Relaxed point defects in AlPZnS (Pmn21)

Each is one defect in a periodic cell, named by the atoms that it adds and removes. Nearby atoms may have rearranged, and its site needn't be the most stable one. Unless it was free, the lattice is the bulk crystal's, which may come from another functional.

Cu in place of one Zn atom (Al12CuP12S12Zn11, charge +1, atomic moments summing to 1.3 μB), relaxed in r2SCAN:
48
Lattice="3.8417 -6.6207 6.3067 3.8417 -6.6207 -6.3067 7.6834 6.6207 0" pbc="T T T"
P 7.704 -6.081 -3.985
P 3.849 -6.005 -3.954
S 5.751 -2.818 -3.894
S 9.632 -2.707 -3.898
Al 5.777 -7.151 -3.192
Al 5.74 -0.601 -3.19
Al 9.585 -0.509 -3.177
Cu 3.829 -3.861 -3.097
Zn 7.708 -3.913 -3.131
Zn 11.521 -3.924 -3.125
P 5.771 -7.156 -0.825
P 9.611 -7.164 -0.832
S 3.838 -3.896 -0.775
P 5.771 -0.555 -0.832
P 1.92 -0.529 -0.823
P 9.606 -0.529 -0.823
S 7.695 -10.464 -0.745
S 7.695 -3.873 -0.739
S 11.534 -3.868 -0.735
S 7.687 2.75 -0.738
Al 7.696 -12.652 -0.047
Zn 5.766 -9.319 0.045
Zn 9.633 -9.326 0.038
Al 3.847 -6.081 -0.038
Al 7.695 -6.072 -0.041
Al 11.526 -6.069 -0.043
Zn 1.938 -2.711 0.015
Zn 5.756 -2.726 0.019
Zn 9.613 -2.695 0.027
Al 3.858 0.542 -0.047
Al 7.683 0.551 -0.037
Zn 5.776 3.931 0.02
P 3.836 -6.09 2.33
P 7.674 -6.114 2.324
P 11.492 -6.105 2.317
P 7.68 0.533 2.327
S 5.754 -9.413 2.423
S 5.754 -2.766 2.404
S 9.592 -2.751 2.415
S 1.91 -2.731 2.408
Al 5.752 -7.202 3.107
Al 5.766 -0.571 3.113
Al 9.597 -0.554 3.115
Zn 3.826 -3.922 3.181
Zn 7.673 -3.942 3.172
Zn 11.5 -3.937 3.18
P 9.62 -0.517 5.489
S 7.701 -3.878 5.564

Cu in place of one Zn atom (Al12CuP12S12Zn11, charge +3), relaxed in r2SCAN:
48
Lattice="3.8417 -6.6207 6.3067 3.8417 -6.6207 -6.3067 7.6834 6.6207 0" pbc="T T T"
P 7.713 -6.012 -3.997
S 5.939 -2.733 -4.002
S 9.719 -2.552 -3.86
Cu 3.876 -3.353 -3.773
Al 5.778 -0.55 -3.182
Zn 7.864 -3.862 -3.132
Zn 11.519 -3.879 -3.118
Al 5.862 -6.991 -3.021
Al 9.561 -0.393 -2.971
P 3.875 -5.426 -2.874
S 3.841 -4.264 -0.976
P 9.618 -7.185 -0.876
P 1.992 -0.602 -0.869
S 7.717 -10.456 -0.779
S 7.688 -3.944 -0.78
S 11.482 -3.919 -0.754
P 5.742 -0.608 -0.847
P 5.765 -7.239 -0.698
P 9.563 -0.636 -0.659
S 7.648 2.687 -0.731
Zn 5.706 -9.458 -0.063
Zn 9.725 -9.335 -0.068
Zn 5.794 -2.792 -0.083
Al 7.724 -6.115 -0.032
Al 11.518 -6.091 -0.044
Al 3.864 0.534 -0.043
Al 7.63 0.494 0.009
Zn 9.566 -2.828 0.066
Zn 1.679 -2.652 0.091
Zn 5.787 3.901 0.068
Al 3.815 -6.255 0.175
S 5.636 -9.407 2.305
P 7.703 -6.114 2.306
P 11.544 -6.069 2.318
S 5.753 -2.766 2.318
P 7.658 0.583 2.339
S 9.561 -2.776 2.418
S 1.857 -2.565 2.439
P 3.809 -6.077 2.528
Al 5.829 -7.23 3.088
Zn 3.804 -3.754 3.116
Al 5.76 -0.568 3.081
Al 9.489 -0.606 3.139
Zn 7.649 -3.956 3.161
Zn 11.412 -3.947 3.222
Al 3.853 -6.066 5.247
S 7.745 -3.914 5.539
P 9.571 -0.584 5.49

Cu in place of one Zn atom (Al12CuP12S12Zn11, atomic moments summing to 0.7 μB), relaxed in r2SCAN:
48
Lattice="3.8417 -6.6207 6.3067 3.8417 -6.6207 -6.3067 7.6834 6.6207 0" pbc="T T T"
P 7.703 -6.097 -4.001
P 3.85 -6.026 -3.971
S 5.758 -2.816 -3.909
S 9.62 -2.729 -3.897
Al 5.774 -7.156 -3.186
Al 5.748 -0.605 -3.196
Al 9.6 -0.522 -3.176
Cu 3.831 -3.874 -3.11
Zn 7.69 -3.931 -3.134
Zn 11.518 -3.935 -3.13
S 7.694 -10.471 -0.759
P 5.772 -7.157 -0.835
P 9.615 -7.164 -0.842
S 3.834 -3.918 -0.776
P 5.772 -0.56 -0.842
P 1.922 -0.54 -0.827
P 9.609 -0.534 -0.83
S 7.69 -3.879 -0.739
S 11.533 -3.874 -0.741
S 7.688 2.74 -0.743
Al 7.701 -12.652 -0.04
Zn 5.769 -9.31 0.047
Zn 9.633 -9.32 0.037
Al 3.85 -6.085 -0.025
Al 7.695 -6.08 -0.039
Al 11.529 -6.073 -0.038
Zn 1.945 -2.718 0.014
Zn 5.74 -2.728 0.012
Zn 9.61 -2.695 0.024
Al 3.858 0.534 -0.048
Al 7.686 0.54 -0.038
Zn 5.779 3.93 0.019
P 3.839 -6.11 2.325
P 7.676 -6.126 2.315
P 11.503 -6.117 2.312
P 7.685 0.52 2.317
S 5.757 -9.417 2.414
S 5.761 -2.773 2.402
S 9.595 -2.763 2.414
S 1.91 -2.745 2.41
Al 5.754 -7.211 3.117
Al 5.769 -0.572 3.114
Al 9.603 -0.562 3.125
Zn 7.678 -3.956 3.171
Zn 3.83 -3.937 3.168
Zn 11.513 -3.945 3.17
P 9.622 -0.521 5.486
S 7.702 -3.884 5.559

Cu in place of one Zn atom (Al12CuP12S12Zn11, charge +2, atomic moments summing to 0.7 μB), relaxed in r2SCAN:
48
Lattice="3.8417 -6.6207 6.3067 3.8417 -6.6207 -6.3067 7.6834 6.6207 0" pbc="T T T"
P 7.698 -6.09 -3.98
P 3.847 -6.013 -3.948
S 5.743 -2.831 -3.895
S 9.628 -2.716 -3.896
Al 5.775 -7.164 -3.204
Al 5.737 -0.611 -3.201
Al 9.582 -0.52 -3.185
Cu 3.828 -3.869 -3.105
Zn 7.705 -3.914 -3.136
Zn 11.518 -3.924 -3.128
S 7.703 -10.468 -0.752
P 5.782 -7.168 -0.819
P 9.621 -7.175 -0.827
S 3.844 -3.909 -0.789
P 5.776 -0.568 -0.827
P 1.927 -0.538 -0.815
P 9.609 -0.543 -0.815
S 7.701 -3.883 -0.744
S 11.541 -3.873 -0.737
S 7.688 2.74 -0.741
Al 7.705 -12.65 -0.063
Al 3.856 -6.089 -0.055
Al 7.706 -6.076 -0.052
Al 11.533 -6.068 -0.053
Al 3.867 0.54 -0.058
Zn 5.774 -9.333 0.044
Zn 9.642 -9.341 0.034
Zn 1.938 -2.729 0.002
Zn 5.765 -2.741 0.015
Zn 9.616 -2.711 0.026
Al 7.689 0.547 -0.046
Zn 5.78 3.92 0.019
P 3.831 -6.095 2.333
P 7.669 -6.12 2.329
P 11.488 -6.11 2.322
P 7.677 0.525 2.335
S 5.757 -9.422 2.426
S 5.746 -2.776 2.4
S 9.589 -2.76 2.417
S 1.904 -2.74 2.399
Al 5.749 -7.211 3.093
Al 5.763 -0.581 3.101
Al 9.596 -0.564 3.105
Zn 3.818 -3.92 3.174
Zn 7.668 -3.94 3.164
Zn 11.497 -3.934 3.177
P 9.627 -0.524 5.499
S 7.709 -3.886 5.558

Cu in place of one Zn atom (Al24CuP24S24Zn23, charge -1), relaxed in r2SCAN:
96
Lattice="0 -13.2415 0 11.5251 -6.6207 0 0 -6.6207 12.6134" pbc="T T T"
Zn 5.765 -15.931 0.031
Al 0.001 -12.681 0.016
Zn 5.762 -9.312 0.031
Zn 9.606 -9.301 0.032
Zn 1.919 -2.683 0.03
Zn 9.612 -15.925 0.07
Zn 1.913 -9.305 0.072
P 0.001 -12.652 2.34
P 3.837 -12.712 2.323
P 7.684 -12.715 2.326
P 0.002 -6.107 2.324
P 3.846 -6.095 2.324
P 7.69 -6.091 2.321
S 5.764 -15.992 2.415
S 9.635 -16.008 2.417
S 1.888 -9.386 2.419
S 5.763 -9.37 2.415
S 9.604 -9.369 2.415
S 1.922 -2.749 2.413
Al 9.645 -20.388 3.104
Al 1.883 -13.767 3.103
Al 5.757 -13.79 3.113
Al 9.604 -13.834 3.103
Al 1.926 -7.213 3.103
Al 5.772 -7.169 3.115
Zn 7.73 -17.151 3.162
Cu 11.513 -17.174 3.209
Zn 3.792 -10.529 3.16
Zn 7.686 -10.548 3.175
Zn 0.001 -3.937 3.169
Zn 3.839 -3.928 3.174
P 9.611 -20.377 5.466
P 1.917 -13.757 5.466
P 5.764 -13.764 5.47
P 9.605 -13.769 5.463
P 1.923 -7.147 5.463
P 5.765 -7.143 5.472
S 3.843 -17.11 5.566
S 7.689 -17.107 5.566
S 0.004 -10.484 5.553
S 3.838 -10.487 5.565
S 7.685 -10.49 5.568
S 0.001 -3.871 5.563
Al 7.691 -19.305 6.265
Zn 1.92 -15.92 6.325
Zn 5.771 -15.933 6.327
Zn 9.647 -15.946 6.322
Al 0.002 -12.651 6.263
Al 3.837 -12.684 6.265
Al 7.69 -12.693 6.269
Zn 1.889 -9.323 6.322
Zn 5.757 -9.313 6.327
Zn 9.608 -9.298 6.325
Al 0.001 -6.074 6.266
Al 3.837 -6.071 6.268
P 3.845 -19.338 8.623
P 7.687 -19.34 8.623
P 0.004 -12.724 8.625
P 3.844 -12.718 8.623
P 7.686 -12.717 8.623
P 0.003 -6.097 8.622
S 9.605 -22.616 8.715
S 1.921 -15.994 8.715
S 5.762 -15.991 8.721
S 9.605 -15.989 8.728
S 1.924 -9.368 8.729
S 5.767 -9.371 8.72
Al 5.766 -20.412 9.431
Al 9.61 -20.416 9.431
Al 1.922 -13.795 9.432
Al 5.765 -13.791 9.431
Al 9.608 -13.791 9.435
Al 1.923 -7.17 9.436
Zn 0 -17.176 9.5
Zn 3.839 -17.174 9.49
Zn 7.686 -17.173 9.486
Zn 0.001 -10.557 9.486
Zn 3.841 -10.552 9.486
Zn 7.687 -10.554 9.493
P 1.919 -20.377 11.783
P 5.763 -20.383 11.781
P 9.603 -20.385 11.779
P 1.922 -13.765 11.78
P 5.76 -13.764 11.782
P 9.608 -13.755 11.782
S 7.686 -23.73 11.875
S -0.001 -17.11 11.87
S 3.839 -17.106 11.872
S 7.686 -17.112 11.873
S -0.001 -10.491 11.877
S 3.842 -10.49 11.873
Al 3.84 -19.305 12.589
Al 7.685 -19.31 12.591
Al 0 -12.692 12.59
Al 3.839 -12.688 12.589
Al 7.684 -12.687 12.588
